Relaxed structures from a DFT study of an adlayer of atomic Mo on Mo/Si-terminated tetragonal MoSi2(110)

They can include metastable forms and reference structures, such as a clean host or a free molecule. Learned potentials proposed many of the starting structures, and made any amorphous part.

A slab (Mo29Si56), relaxed in rev-vdW-DF2 with the first 42 atoms held:
85
Lattice="12.0174 0 0 -6.0044 10.4182 0 0 0 22.5" pbc="T T F"
Si 10.746 0.245 6
Mo 8.155 0.744 6
Si 5.564 1.243 6
Si 3.021 1.733 6
Mo 0.43 2.232 6
Si 9.857 2.732 6
Si 7.314 3.222 6
Mo 4.723 3.721 6
Si 2.132 4.22 6
Si -0.411 4.71 6
Mo -3.002 5.209 6
Si 6.424 5.708 6
Si 3.881 6.198 6
Mo 1.29 6.697 6
Si -1.301 7.197 6
Si -3.844 7.686 6
Mo 5.583 8.186 6
Si 2.992 8.685 6
Si 0.449 9.175 6
Mo -2.142 9.674 6
Si -4.733 10.173 6
Mo 0 0 8.274
Si 9.426 0.499 8.274
Si 6.884 0.989 8.274
Mo 4.293 1.488 8.274
Si 1.702 1.988 8.274
Si -0.841 2.477 8.274
Mo 8.585 2.977 8.274
Si 5.994 3.476 8.274
Si 3.451 3.966 8.274
Mo 0.86 4.465 8.274
Si -1.731 4.964 8.274
Si 7.744 5.454 8.274
Mo 5.153 5.953 8.274
Si 2.562 6.452 8.274
Si 0.019 6.942 8.274
Mo -2.572 7.441 8.274
Si 6.854 7.941 8.274
Si 4.312 8.431 8.274
Mo 1.721 8.93 8.274
Si -0.871 9.429 8.274
Si -3.413 9.919 8.274
Mo 0.434 2.229 10.54
Mo 4.727 3.719 10.507
Mo -3.003 5.21 10.514
Mo 1.29 6.697 10.5
Mo 5.584 8.17 10.511
Mo -2.147 9.677 10.522
Si -4.724 10.164 10.519
Si 10.733 0.24 10.591
Mo 8.154 0.741 10.556
Si 5.564 1.242 10.572
Si 3.016 1.739 10.573
Si 9.851 2.726 10.584
Si 7.317 3.221 10.576
Si 2.137 4.22 10.56
Si -0.41 4.728 10.565
Si 6.428 5.705 10.558
Si 3.877 6.187 10.559
Si -1.304 7.204 10.564
Si -3.854 7.684 10.577
Si 2.995 8.676 10.57
Si 0.442 9.169 10.564
Mo 4.277 1.497 12.715
Mo 0.895 4.509 12.71
Mo 5.158 5.943 12.707
Mo -2.588 7.453 12.716
Mo 1.693 8.878 12.71
Mo 11.976 0.022 12.762
Si -0.824 2.747 12.796
Mo 8.604 2.981 12.751
Si 5.975 3.483 12.808
Si 3.467 3.959 12.809
Si 7.747 5.433 12.809
Si 2.558 6.47 12.802
Si 0.024 6.924 12.81
Si 4.33 8.38 12.837
Si -0.912 9.43 12.836
Si -3.421 9.924 12.835
Si 6.84 0.986 12.873
Si 1.685 1.983 12.889
Si -1.79 5.031 12.851
Si 6.813 7.965 12.852
Si 9.217 0.39 13.006
Mo 10.863 1.195 14.504

A slab (Mo29Si56), relaxed in rev-vdW-DF2 with the first 42 atoms held:
85
Lattice="12.0174 0 0 -6.0044 10.4182 0 0 0 22.5" pbc="T T F"
Si 10.746 0.245 6
Mo 8.155 0.744 6
Si 5.564 1.243 6
Si 3.021 1.733 6
Mo 0.43 2.232 6
Si 9.857 2.732 6
Si 7.314 3.222 6
Mo 4.723 3.721 6
Si 2.132 4.22 6
Si -0.411 4.71 6
Mo -3.002 5.209 6
Si 6.424 5.708 6
Si 3.881 6.198 6
Mo 1.29 6.697 6
Si -1.301 7.197 6
Si -3.844 7.686 6
Mo 5.583 8.186 6
Si 2.992 8.685 6
Si 0.449 9.175 6
Mo -2.142 9.674 6
Si -4.733 10.173 6
Mo 0 0 8.274
Si 9.426 0.499 8.274
Si 6.884 0.989 8.274
Mo 4.293 1.488 8.274
Si 1.702 1.988 8.274
Si -0.841 2.477 8.274
Mo 8.585 2.977 8.274
Si 5.994 3.476 8.274
Si 3.451 3.966 8.274
Mo 0.86 4.465 8.274
Si -1.731 4.964 8.274
Si 7.744 5.454 8.274
Mo 5.153 5.953 8.274
Si 2.562 6.452 8.274
Si 0.019 6.942 8.274
Mo -2.572 7.441 8.274
Si 6.854 7.941 8.274
Si 4.312 8.431 8.274
Mo 1.721 8.93 8.274
Si -0.871 9.429 8.274
Si -3.413 9.919 8.274
Mo 8.155 0.746 10.502
Mo 0.432 2.237 10.527
Mo 4.732 3.713 10.506
Mo 9.006 5.205 10.507
Mo 5.581 8.184 10.518
Mo -2.145 9.67 10.517
Si 10.741 0.245 10.561
Si 5.567 1.238 10.559
Si 3.015 1.734 10.58
Si 9.865 2.728 10.579
Si 7.316 3.215 10.564
Si 2.149 4.221 10.557
Si -0.426 4.718 10.558
Si 6.433 5.701 10.557
Si 3.885 6.19 10.566
Mo 1.287 6.682 10.556
Si -1.308 7.191 10.567
Si -3.857 7.685 10.558
Si 2.986 8.681 10.584
Si 0.452 9.17 10.583
Si -4.732 10.172 10.569
Mo -0.004 0.01 12.712
Mo 4.301 1.489 12.713
Mo 8.582 2.957 12.716
Mo 5.172 5.931 12.704
Mo -2.6 7.43 12.706
Si 9.396 0.494 12.792
Si 6.912 0.973 12.797
Si 5.978 3.469 12.818
Si 3.484 3.947 12.824
Mo 0.868 4.491 12.789
Si -1.772 4.951 12.832
Si 7.771 5.429 12.827
Si 6.817 7.941 12.837
Si 4.365 8.452 12.842
Mo 1.718 8.927 12.753
Si -0.917 9.462 12.835
Si -3.393 9.911 12.826
Si 1.669 2 12.864
Si -0.795 2.482 12.869
Si 2.733 6.527 12.901
Si -0.114 7.069 12.9
Mo 1.161 6.017 14.604

A slab (Mo32Si56), relaxed in rev-vdW-DF2 with the first 42 atoms held:
88
Lattice="12.0174 0 0 -6.0044 10.4182 0 0 0 22.5" pbc="T T F"
Si 10.746 0.245 6
Mo 8.155 0.744 6
Si 5.564 1.243 6
Si 3.021 1.733 6
Mo 0.43 2.232 6
Si 9.857 2.732 6
Si 7.314 3.222 6
Mo 4.723 3.721 6
Si 2.132 4.22 6
Si -0.411 4.71 6
Mo -3.002 5.209 6
Si 6.424 5.708 6
Si 3.881 6.198 6
Mo 1.29 6.697 6
Si -1.301 7.197 6
Si -3.844 7.686 6
Mo 5.583 8.186 6
Si 2.992 8.685 6
Si 0.449 9.175 6
Mo -2.142 9.674 6
Si -4.733 10.173 6
Mo 0 0 8.274
Si 9.426 0.499 8.274
Si 6.884 0.989 8.274
Mo 4.293 1.488 8.274
Si 1.702 1.988 8.274
Si -0.841 2.477 8.274
Mo 8.585 2.977 8.274
Si 5.994 3.476 8.274
Si 3.451 3.966 8.274
Mo 0.86 4.465 8.274
Si -1.731 4.964 8.274
Si 7.744 5.454 8.274
Mo 5.153 5.953 8.274
Si 2.562 6.452 8.274
Si 0.019 6.942 8.274
Mo -2.572 7.441 8.274
Si 6.854 7.941 8.274
Si 4.312 8.431 8.274
Mo 1.721 8.93 8.274
Si -0.871 9.429 8.274
Si -3.413 9.919 8.274
Si 10.719 0.23 10.544
Mo 8.148 0.744 10.533
Si 3.058 1.733 10.546
Mo 0.43 2.233 10.533
Si 9.82 2.732 10.546
Mo 4.729 3.722 10.533
Si 2.159 4.236 10.544
Mo 9.019 5.2 10.528
Mo 1.288 6.694 10.502
Mo 5.585 8.19 10.502
Mo -2.146 9.684 10.528
Si 5.572 1.241 10.599
Si 7.306 3.224 10.599
Si -0.427 4.737 10.564
Si 6.441 5.713 10.56
Si 3.885 6.214 10.563
Si -1.304 7.203 10.575
Si -3.84 7.681 10.575
Si 2.988 8.67 10.563
Si 0.432 9.171 10.56
Si -4.717 10.146 10.564
Si 1.739 1.848 12.647
Si -0.878 2.617 12.647
Mo 0.901 4.473 12.741
Mo 5.191 5.989 12.697
Mo -2.572 7.442 12.726
Mo 1.682 8.895 12.697
Mo 5.972 10.411 12.742
Si 9.336 0.363 12.832
Mo 4.243 1.523 12.778
Mo 8.635 2.943 12.778
Si 3.542 4.102 12.832
Si 7.762 5.423 12.833
Si 2.564 6.492 12.841
Si 0.024 6.917 12.808
Si 6.849 7.967 12.809
Si 4.309 8.392 12.841
Si -0.889 9.46 12.833
Si 6.877 0.973 12.879
Si 6.001 3.492 12.879
Si -1.743 5.031 13.01
Si -3.401 9.853 13.009
Mo 10.685 1.433 14.69
Mo 2.192 3.034 14.69
Mo 1.08 0.93 14.943
Mo -0.219 3.536 14.944

A slab (Mo32Si56), relaxed in rev-vdW-DF2 with the first 42 atoms held:
88
Lattice="12.0174 0 0 -6.0044 10.4182 0 0 0 22.5" pbc="T T F"
Si 10.746 0.245 6
Mo 8.155 0.744 6
Si 5.564 1.243 6
Si 3.021 1.733 6
Mo 0.43 2.232 6
Si 9.857 2.732 6
Si 7.314 3.222 6
Mo 4.723 3.721 6
Si 2.132 4.22 6
Si -0.411 4.71 6
Mo -3.002 5.209 6
Si 6.424 5.708 6
Si 3.881 6.198 6
Mo 1.29 6.697 6
Si -1.301 7.197 6
Si -3.844 7.686 6
Mo 5.583 8.186 6
Si 2.992 8.685 6
Si 0.449 9.175 6
Mo -2.142 9.674 6
Si -4.733 10.173 6
Mo 0 0 8.274
Si 9.426 0.499 8.274
Si 6.884 0.989 8.274
Mo 4.293 1.488 8.274
Si 1.702 1.988 8.274
Si -0.841 2.477 8.274
Mo 8.585 2.977 8.274
Si 5.994 3.476 8.274
Si 3.451 3.966 8.274
Mo 0.86 4.465 8.274
Si -1.731 4.964 8.274
Si 7.744 5.454 8.274
Mo 5.153 5.953 8.274
Si 2.562 6.452 8.274
Si 0.019 6.942 8.274
Mo -2.572 7.441 8.274
Si 6.854 7.941 8.274
Si 4.312 8.431 8.274
Mo 1.721 8.93 8.274
Si -0.871 9.429 8.274
Si -3.413 9.919 8.274
Mo 8.157 0.748 10.501
Mo 0.426 2.242 10.528
Si 7.287 3.206 10.544
Mo 4.716 3.72 10.533
Si -0.374 4.709 10.546
Mo -3.002 5.209 10.533
Si 6.387 5.709 10.546
Mo 1.297 6.698 10.533
Si -1.274 7.212 10.544
Mo 5.587 8.176 10.528
Mo -2.144 9.67 10.502
Si 10.749 0.239 10.575
Si 5.56 1.228 10.563
Si 3.004 1.729 10.56
Si 9.873 2.704 10.565
Si 2.139 4.217 10.6
Si 3.874 6.2 10.6
Si -3.86 7.713 10.565
Si 3.009 8.689 10.56
Si 0.453 9.19 10.563
Si -4.736 10.179 10.575
Si -1.694 4.824 12.646
Si 7.706 5.593 12.647
Mo 0 0 12.726
Mo 4.254 1.453 12.697
Mo 8.544 2.968 12.741
Mo -2.532 7.449 12.742
Mo 1.758 8.965 12.697
Si 9.421 0.525 12.808
Si 6.881 0.949 12.841
Si 1.683 2.018 12.833
Si 5.904 3.339 12.832
Mo 0.811 4.5 12.779
Mo 5.202 5.918 12.778
Si 0.109 7.079 12.831
Si 4.33 8.4 12.833
Si -0.868 9.468 12.841
Si -3.409 9.892 12.808
Si 3.444 3.949 12.879
Si 2.569 6.468 12.879
Si -0.829 2.41 13.013
Si 6.841 8.007 13.012
Mo 7.255 4.407 14.691
Mo -1.24 6.009 14.69
Mo 9.666 3.906 14.943
Mo -3.651 6.511 14.944

A slab (Mo32Si56), relaxed in rev-vdW-DF2 with the first 42 atoms held:
88
Lattice="12.0174 0 0 -6.0044 10.4182 0 0 0 22.5" pbc="T T F"
Si 10.746 0.245 6
Mo 8.155 0.744 6
Si 5.564 1.243 6
Si 3.021 1.733 6
Mo 0.43 2.232 6
Si 9.857 2.732 6
Si 7.314 3.222 6
Mo 4.723 3.721 6
Si 2.132 4.22 6
Si -0.411 4.71 6
Mo -3.002 5.209 6
Si 6.424 5.708 6
Si 3.881 6.198 6
Mo 1.29 6.697 6
Si -1.301 7.197 6
Si -3.844 7.686 6
Mo 5.583 8.186 6
Si 2.992 8.685 6
Si 0.449 9.175 6
Mo -2.142 9.674 6
Si -4.733 10.173 6
Mo 0 0 8.274
Si 9.426 0.499 8.274
Si 6.884 0.989 8.274
Mo 4.293 1.488 8.274
Si 1.702 1.988 8.274
Si -0.841 2.477 8.274
Mo 8.585 2.977 8.274
Si 5.994 3.476 8.274
Si 3.451 3.966 8.274
Mo 0.86 4.465 8.274
Si -1.731 4.964 8.274
Si 7.744 5.454 8.274
Mo 5.153 5.953 8.274
Si 2.562 6.452 8.274
Si 0.019 6.942 8.274
Mo -2.572 7.441 8.274
Si 6.854 7.941 8.274
Si 4.312 8.431 8.274
Mo 1.721 8.93 8.274
Si -0.871 9.429 8.274
Si -3.413 9.919 8.274
Mo 8.162 0.745 10.525
Mo 0.451 2.235 10.531
Si 9.846 2.719 10.505
Mo 4.723 3.721 10.499
Si -0.401 4.723 10.505
Mo 8.994 5.206 10.531
Mo 1.284 6.696 10.524
Mo 5.588 8.185 10.518
Mo -2.146 9.674 10.518
Si 10.747 0.228 10.602
Si 5.569 1.24 10.571
Si 3.018 1.732 10.585
Si 7.292 3.223 10.551
Si 2.154 4.218 10.55
Si 6.427 5.709 10.584
Si 3.877 6.201 10.571
Si -1.301 7.214 10.601
Si -3.843 7.686 10.594
Si 2.999 8.672 10.561
Si 0.443 9.188 10.562
Si -4.733 10.174 10.593
Mo 4.291 1.493 12.716
Si -0.82 2.513 12.659
Mo 8.623 2.976 12.738
Mo 0.822 4.466 12.737
Si -1.752 4.926 12.658
Mo 5.156 5.949 12.716
Mo 1.721 8.93 12.696
Mo 11.986 0.004 12.795
Si 5.979 3.489 12.798
Si 3.467 3.953 12.798
Si 0.08 7.068 12.849
Mo -2.538 7.436 12.796
Si 6.839 7.954 12.823
Si 4.325 8.398 12.842
Si -0.882 9.461 12.844
Si -3.396 9.905 12.823
Si 9.367 0.374 12.854
Si 6.89 0.977 12.867
Si 2.556 6.464 12.869
Si 1.723 2.009 13.019
Si 7.723 5.432 13.018
Mo 10.179 1.851 14.745
Mo -0.729 5.593 14.742
Mo 0.088 3.247 14.967
Mo 9.36 4.196 14.967

A slab (Mo35Si56), relaxed in rev-vdW-DF2 with the first 42 atoms held:
91
Lattice="12.0174 0 0 -6.0044 10.4182 0 0 0 22.5" pbc="T T F"
Si 10.746 0.245 6
Mo 8.155 0.744 6
Si 5.564 1.243 6
Si 3.021 1.733 6
Mo 0.43 2.232 6
Si 9.857 2.732 6
Si 7.314 3.222 6
Mo 4.723 3.721 6
Si 2.132 4.22 6
Si -0.411 4.71 6
Mo -3.002 5.209 6
Si 6.424 5.708 6
Si 3.881 6.198 6
Mo 1.29 6.697 6
Si -1.301 7.197 6
Si -3.844 7.686 6
Mo 5.583 8.186 6
Si 2.992 8.685 6
Si 0.449 9.175 6
Mo -2.142 9.674 6
Si -4.733 10.173 6
Mo 0 0 8.274
Si 9.426 0.499 8.274
Si 6.884 0.989 8.274
Mo 4.293 1.488 8.274
Si 1.702 1.988 8.274
Si -0.841 2.477 8.274
Mo 8.585 2.977 8.274
Si 5.994 3.476 8.274
Si 3.451 3.966 8.274
Mo 0.86 4.465 8.274
Si -1.731 4.964 8.274
Si 7.744 5.454 8.274
Mo 5.153 5.953 8.274
Si 2.562 6.452 8.274
Si 0.019 6.942 8.274
Mo -2.572 7.441 8.274
Si 6.854 7.941 8.274
Si 4.312 8.431 8.274
Mo 1.721 8.93 8.274
Si -0.871 9.429 8.274
Si -3.413 9.919 8.274
Mo 8.146 0.742 10.54
Mo 0.44 2.217 10.504
Mo 4.735 3.71 10.531
Si 2.118 4.219 10.517
Mo 9.013 5.209 10.515
Si 3.878 6.198 10.528
Mo 1.283 6.703 10.509
Si -3.835 7.675 10.546
Mo 5.59 8.183 10.518
Si 2.974 8.702 10.53
Mo -2.133 9.679 10.533
Si 10.748 0.263 10.582
Si 5.561 1.243 10.62
Si 3.035 1.72 10.586
Si 9.874 2.737 10.604
Si 7.315 3.221 10.568
Si -0.43 4.698 10.573
Si 6.437 5.696 10.554
Si -1.287 7.193 10.559
Si 0.434 9.184 10.59
Si -4.719 10.151 10.572
Si 1.575 1.952 12.674
Mo 8.582 3 12.727
Si 3.463 4.06 12.671
Mo 0.895 4.475 12.732
Mo -2.563 7.425 12.688
Si 4.269 8.315 12.659
Si 9.461 0.684 12.796
Mo 4.211 1.524 12.85
Si -1.733 4.999 12.831
Mo 5.1 5.961 12.778
Si 2.478 6.457 12.758
Si 6.907 7.884 12.805
Mo 1.777 8.927 12.754
Si -3.364 9.801 12.844
Mo 5.992 10.335 12.845
Si 6.896 0.966 12.892
Si 6.04 3.429 12.908
Si 7.782 5.452 12.858
Si 0.014 6.973 12.867
Si -0.861 9.439 12.875
Si -0.929 2.717 13.459
Mo 2.329 3.258 14.666
Mo 3.802 9.508 14.698
Mo 1.887 0.75 14.768
Mo 4.599 4.322 14.919
Mo 5.372 7.673 14.944
Mo 3.423 6.363 15.107
Mo -0.439 0.843 15.159

A slab (Mo35Si56), relaxed in rev-vdW-DF2 with the first 42 atoms held:
91
Lattice="12.0174 0 0 -6.0044 10.4182 0 0 0 22.5" pbc="T T F"
Si 10.746 0.245 6
Mo 8.155 0.744 6
Si 5.564 1.243 6
Si 3.021 1.733 6
Mo 0.43 2.232 6
Si 9.857 2.732 6
Si 7.314 3.222 6
Mo 4.723 3.721 6
Si 2.132 4.22 6
Si -0.411 4.71 6
Mo -3.002 5.209 6
Si 6.424 5.708 6
Si 3.881 6.198 6
Mo 1.29 6.697 6
Si -1.301 7.197 6
Si -3.844 7.686 6
Mo 5.583 8.186 6
Si 2.992 8.685 6
Si 0.449 9.175 6
Mo -2.142 9.674 6
Si -4.733 10.173 6
Mo 0 0 8.274
Si 9.426 0.499 8.274
Si 6.884 0.989 8.274
Mo 4.293 1.488 8.274
Si 1.702 1.988 8.274
Si -0.841 2.477 8.274
Mo 8.585 2.977 8.274
Si 5.994 3.476 8.274
Si 3.451 3.966 8.274
Mo 0.86 4.465 8.274
Si -1.731 4.964 8.274
Si 7.744 5.454 8.274
Mo 5.153 5.953 8.274
Si 2.562 6.452 8.274
Si 0.019 6.942 8.274
Mo -2.572 7.441 8.274
Si 6.854 7.941 8.274
Si 4.312 8.431 8.274
Mo 1.721 8.93 8.274
Si -0.871 9.429 8.274
Si -3.413 9.919 8.274
Si 5.555 1.225 10.532
Mo 0.43 2.238 10.536
Si 7.328 3.241 10.524
Mo 4.726 3.717 10.535
Si 2.106 4.22 10.541
Mo -2.999 5.221 10.517
Mo 1.294 6.684 10.515
Mo 5.576 8.19 10.518
Mo -2.143 9.681 10.517
Si 10.732 0.244 10.597
Mo 8.157 0.748 10.554
Si 3 1.722 10.578
Si 9.88 2.74 10.566
Si -0.418 4.72 10.588
Si 6.448 5.731 10.553
Si 3.869 6.222 10.56
Si -1.287 7.195 10.557
Si -3.847 7.702 10.556
Si 3.006 8.685 10.573
Si 0.425 9.157 10.561
Si -4.741 10.165 10.572
Si 6.866 1.049 12.718
Mo 8.55 3.043 12.745
Si 6.014 3.385 12.716
Si 3.436 4.077 12.655
Mo 5.174 5.963 12.746
Mo -2.557 7.457 12.68
Mo 1.722 8.871 12.742
Mo 5.971 10.402 12.735
Mo 4.294 1.468 12.787
Si 1.632 1.844 12.839
Mo 0.93 4.451 12.767
Si 7.803 5.585 12.846
Si 0.029 6.903 12.836
Si 6.866 7.977 12.839
Si -0.798 2.536 12.896
Si -1.724 5.001 12.858
Si 2.545 6.492 12.94
Si 4.343 8.367 12.895
Si -0.884 9.347 12.871
Si -3.415 9.881 12.852
Si 9.523 0.711 12.97
Mo 2.847 3.012 14.706
Mo 6.484 4.54 14.786
Mo 2.97 9.636 14.793
Mo 0.619 10.3 14.847
Mo 4.023 5.09 14.941
Mo 7.909 1.808 14.981
Mo 5.306 2.506 15.078

A slab (Mo35Si56), relaxed in rev-vdW-DF2 with the first 42 atoms held:
91
Lattice="12.0174 0 0 -6.0044 10.4182 0 0 0 22.5" pbc="T T F"
Si 10.746 0.245 6
Mo 8.155 0.744 6
Si 5.564 1.243 6
Si 3.021 1.733 6
Mo 0.43 2.232 6
Si 9.857 2.732 6
Si 7.314 3.222 6
Mo 4.723 3.721 6
Si 2.132 4.22 6
Si -0.411 4.71 6
Mo -3.002 5.209 6
Si 6.424 5.708 6
Si 3.881 6.198 6
Mo 1.29 6.697 6
Si -1.301 7.197 6
Si -3.844 7.686 6
Mo 5.583 8.186 6
Si 2.992 8.685 6
Si 0.449 9.175 6
Mo -2.142 9.674 6
Si -4.733 10.173 6
Mo 0 0 8.274
Si 9.426 0.499 8.274
Si 6.884 0.989 8.274
Mo 4.293 1.488 8.274
Si 1.702 1.988 8.274
Si -0.841 2.477 8.274
Mo 8.585 2.977 8.274
Si 5.994 3.476 8.274
Si 3.451 3.966 8.274
Mo 0.86 4.465 8.274
Si -1.731 4.964 8.274
Si 7.744 5.454 8.274
Mo 5.153 5.953 8.274
Si 2.562 6.452 8.274
Si 0.019 6.942 8.274
Mo -2.572 7.441 8.274
Si 6.854 7.941 8.274
Si 4.312 8.431 8.274
Mo 1.721 8.93 8.274
Si -0.871 9.429 8.274
Si -3.413 9.919 8.274
Mo 8.161 0.736 10.532
Mo 0.438 2.223 10.516
Si 7.33 3.25 10.535
Mo 4.716 3.721 10.539
Si 2.126 4.206 10.539
Mo -2.984 5.209 10.49
Mo 1.3 6.699 10.524
Si -3.83 7.673 10.549
Mo 5.576 8.196 10.524
Si 2.979 8.684 10.523
Mo -2.14 9.681 10.534
Si 10.752 0.255 10.566
Si 5.541 1.245 10.568
Si 3.023 1.727 10.605
Si 9.876 2.746 10.555
Si -0.421 4.71 10.551
Si 6.446 5.736 10.613
Si 3.876 6.201 10.555
Si -1.296 7.184 10.574
Si 0.424 9.152 10.574
Si -4.715 10.17 10.583
Si 6.886 0.931 12.642
Mo 8.535 3.017 12.738
Si 6.076 3.701 12.687
Mo 0.856 4.426 12.681
Mo -2.603 7.423 12.709
Si 4.267 8.576 12.72
Mo 4.383 1.473 12.843
Si 1.674 1.954 12.845
Si -0.804 2.51 12.843
Si 3.365 3.901 12.826
Si -1.757 4.967 12.822
Mo 5.133 6 12.845
Si 2.492 6.332 12.785
Si 6.946 7.93 12.758
Mo 1.728 8.887 12.793
Mo 5.998 10.414 12.75
Si 9.52 0.682 12.87
Si 0.013 6.889 12.866
Si -0.944 9.315 12.885
Si -3.387 9.947 12.89
Si 7.853 5.477 13.388
Mo 6.788 2.319 14.653
Mo 4.812 3.892 14.844
Mo 3.371 7.447 14.826
Mo 5.607 8.21 14.817
Mo 0.471 10.256 14.798
Mo 2.861 9.912 14.963
Mo 6.044 5.819 15.287

A slab (Mo35Si56), relaxed in rev-vdW-DF2 with the first 42 atoms held:
91
Lattice="12.0174 0 0 -6.0044 10.4182 0 0 0 22.5" pbc="T T F"
Si 10.746 0.245 6
Mo 8.155 0.744 6
Si 5.564 1.243 6
Si 3.021 1.733 6
Mo 0.43 2.232 6
Si 9.857 2.732 6
Si 7.314 3.222 6
Mo 4.723 3.721 6
Si 2.132 4.22 6
Si -0.411 4.71 6
Mo -3.002 5.209 6
Si 6.424 5.708 6
Si 3.881 6.198 6
Mo 1.29 6.697 6
Si -1.301 7.197 6
Si -3.844 7.686 6
Mo 5.583 8.186 6
Si 2.992 8.685 6
Si 0.449 9.175 6
Mo -2.142 9.674 6
Si -4.733 10.173 6
Mo 0 0 8.274
Si 9.426 0.499 8.274
Si 6.884 0.989 8.274
Mo 4.293 1.488 8.274
Si 1.702 1.988 8.274
Si -0.841 2.477 8.274
Mo 8.585 2.977 8.274
Si 5.994 3.476 8.274
Si 3.451 3.966 8.274
Mo 0.86 4.465 8.274
Si -1.731 4.964 8.274
Si 7.744 5.454 8.274
Mo 5.153 5.953 8.274
Si 2.562 6.452 8.274
Si 0.019 6.942 8.274
Mo -2.572 7.441 8.274
Si 6.854 7.941 8.274
Si 4.312 8.431 8.274
Mo 1.721 8.93 8.274
Si -0.871 9.429 8.274
Si -3.413 9.919 8.274
Si 5.556 1.227 10.55
Mo 0.429 2.232 10.528
Si 7.324 3.226 10.522
Mo 4.712 3.705 10.522
Mo -2.993 5.22 10.504
Si 6.455 5.72 10.524
Si 3.856 6.185 10.529
Mo 1.289 6.689 10.51
Mo 5.581 8.195 10.535
Si 2.992 8.68 10.544
Mo -2.146 9.672 10.522
Si 10.736 0.251 10.621
Mo 8.156 0.739 10.558
Si 3.004 1.73 10.563
Si 9.875 2.74 10.568
Si 2.142 4.212 10.586
Si -0.409 4.715 10.572
Si -1.295 7.191 10.565
Si -3.852 7.7 10.57
Si 0.418 9.16 10.557
Si -4.744 10.172 10.59
Mo 8.543 3.045 12.734
Si 5.999 3.437 12.679
Mo 0.89 4.447 12.717
Mo 5.164 5.983 12.659
Mo -2.584 7.448 12.702
Mo 1.725 8.865 12.734
Si 6.872 1.041 12.76
Mo 4.327 1.463 12.766
Si 1.683 1.957 12.848
Si 7.792 5.548 12.803
Si 0.015 6.905 12.833
Si 4.271 8.378 12.784
Si -3.416 9.912 12.828
Mo 5.992 10.416 12.774
Si -0.788 2.531 12.865
Si -1.735 4.983 12.852
Si 2.518 6.437 12.894
Si -0.904 9.353 12.91
Si 9.537 0.761 13.021
Si 3.428 3.877 12.987
Si 6.872 7.981 12.954
Mo 6.398 4.615 14.802
Mo 3.129 9.541 14.754
Mo 4.033 5.5 14.949
Mo 5.255 7.473 14.946
Mo 0.752 10.186 14.893
Mo 7.801 1.832 15.034
Mo 5.325 2.555 15.007

A slab (Mo37Si56), relaxed in rev-vdW-DF2 with the first 42 atoms held:
93
Lattice="12.0174 0 0 -6.0044 10.4182 0 0 0 22.5" pbc="T T F"
Si 10.746 0.245 6
Mo 8.155 0.744 6
Si 5.564 1.243 6
Si 3.021 1.733 6
Mo 0.43 2.232 6
Si 9.857 2.732 6
Si 7.314 3.222 6
Mo 4.723 3.721 6
Si 2.132 4.22 6
Si -0.411 4.71 6
Mo -3.002 5.209 6
Si 6.424 5.708 6
Si 3.881 6.198 6
Mo 1.29 6.697 6
Si -1.301 7.197 6
Si -3.844 7.686 6
Mo 5.583 8.186 6
Si 2.992 8.685 6
Si 0.449 9.175 6
Mo -2.142 9.674 6
Si -4.733 10.173 6
Mo 0 0 8.274
Si 9.426 0.499 8.274
Si 6.884 0.989 8.274
Mo 4.293 1.488 8.274
Si 1.702 1.988 8.274
Si -0.841 2.477 8.274
Mo 8.585 2.977 8.274
Si 5.994 3.476 8.274
Si 3.451 3.966 8.274
Mo 0.86 4.465 8.274
Si -1.731 4.964 8.274
Si 7.744 5.454 8.274
Mo 5.153 5.953 8.274
Si 2.562 6.452 8.274
Si 0.019 6.942 8.274
Mo -2.572 7.441 8.274
Si 6.854 7.941 8.274
Si 4.312 8.431 8.274
Mo 1.721 8.93 8.274
Si -0.871 9.429 8.274
Si -3.413 9.919 8.274
Mo 8.165 0.763 10.533
Si 5.556 1.221 10.523
Mo 0.429 2.237 10.543
Si 7.32 3.244 10.528
Mo 4.721 3.704 10.539
Mo -3.001 5.218 10.517
Si 3.878 6.211 10.54
Mo 1.287 6.683 10.523
Mo 5.579 8.189 10.527
Si 2.992 8.685 10.538
Mo -2.139 9.677 10.516
Si 10.745 0.247 10.579
Si 3.006 1.711 10.575
Si 9.882 2.753 10.561
Si 2.105 4.219 10.559
Si -0.417 4.724 10.602
Si 6.449 5.724 10.56
Si -1.287 7.195 10.568
Si -3.85 7.696 10.569
Si 0.425 9.155 10.555
Si -4.74 10.156 10.585
Si 6.879 1.037 12.697
Mo 8.538 3.052 12.748
Si 3.436 4.038 12.685
Mo 5.171 5.983 12.735
Mo -2.559 7.453 12.698
Mo 1.719 8.864 12.704
Si 9.508 0.739 12.825
Mo 4.314 1.444 12.786
Si 1.626 1.82 12.808
Si 5.994 3.395 12.754
Mo 0.934 4.46 12.793
Si 4.307 8.397 12.807
Mo 5.953 10.41 12.761
Si -0.797 2.556 12.945
Si -1.728 5.002 12.855
Si 7.8 5.575 12.87
Si 2.591 6.449 12.874
Si 0.027 6.911 12.923
Si 6.851 7.977 12.928
Si -0.883 9.337 12.89
Si -3.408 9.867 12.855
Mo 2.824 2.821 14.681
Mo 3.205 9.673 14.749
Mo 6.431 4.523 14.848
Mo 0.624 10.31 14.844
Mo 7.951 1.761 14.957
Mo 3.956 5.023 14.996
Mo 5.263 2.478 15.123
Mo 4.555 7.32 15.179
Mo 2.202 7.484 15.155
